Relaxed crystal structures

TiMnAs (P-62m), relaxed in r2SCAN:
{"group": "P-62m", "cell": {"a": 6.561, "c": 3.543}, "sites": [["Ti", "3f", 0.4104, 0, 0], ["Mn", "3g", 0.7452, 0, 0.5], ["As", "1a", 0, 0, 0], ["As", "2d", "1/3", "2/3", 0.5]]}

TiMn2As (Cmcm), relaxed in r2SCAN:
{"group": "Cmcm", "cell": {"a": 3.666, "b": 17.064, "c": 3.636}, "sites": [["Ti", "4c", 0, 0.189, 0.25], ["Mn", "4c", 0, 0.9439, 0.25], ["Mn", "4c", 0, 0.5539, 0.25], ["As", "4c", 0, 0.3411, 0.25]]}

KMn2As2 (I4/mmm), relaxed in r2SCAN:
{"group": "I4/mmm", "cell": {"a": 4.249, "c": 12.568}, "sites": [["K", "2a", 0, 0, 0], ["Mn", "4d", 0, 0.5, 0.25], ["As", "4e", 0, 0, 0.3554]]}

MgMnAs (P4/nmm), relaxed in r2SCAN:
{"group": "P4/nmm", "origin": 1, "cell": {"a": 3.988, "c": 6.525}, "sites": [["Mn", "2a", 0, 0, 0], ["Mg", "2c", 0, 0.5, 0.3318], ["As", "2c", 0, 0.5, 0.7429]]}

Li3Mn2As2 (P4mm), relaxed in r2SCAN:
{"group": "P4mm", "cell": {"a": 4.171, "c": 6.324}, "sites": [["Mn", "2c", 0.5, 0, 0], ["Li", "2c", 0.5, 0, 0.5409], ["Li", "1b", 0.5, 0.5, 0.2769], ["As", "1a", 0, 0, 0.2558], ["As", "1b", 0.5, 0.5, 0.767]]}

MnCuAs (P-62m), relaxed in r2SCAN:
{"group": "P-62m", "cell": {"a": 6.41, "c": 3.832}, "sites": [["Mn", "3f", 0.4057, 0, 0], ["Cu", "3g", 0.7484, 0, 0.5], ["As", "1a", 0, 0, 0], ["As", "2d", "1/3", "2/3", 0.5]]}

SrMnAs (P63/mmc), relaxed in r2SCAN:
{"group": "P6_3/mmc", "cell": {"a": 4.336, "c": 9.239}, "sites": [["Sr", "2a", 0, 0, 0], ["Mn", "2c", "1/3", "2/3", 0.25], ["As", "2d", "1/3", "2/3", 0.75]]}
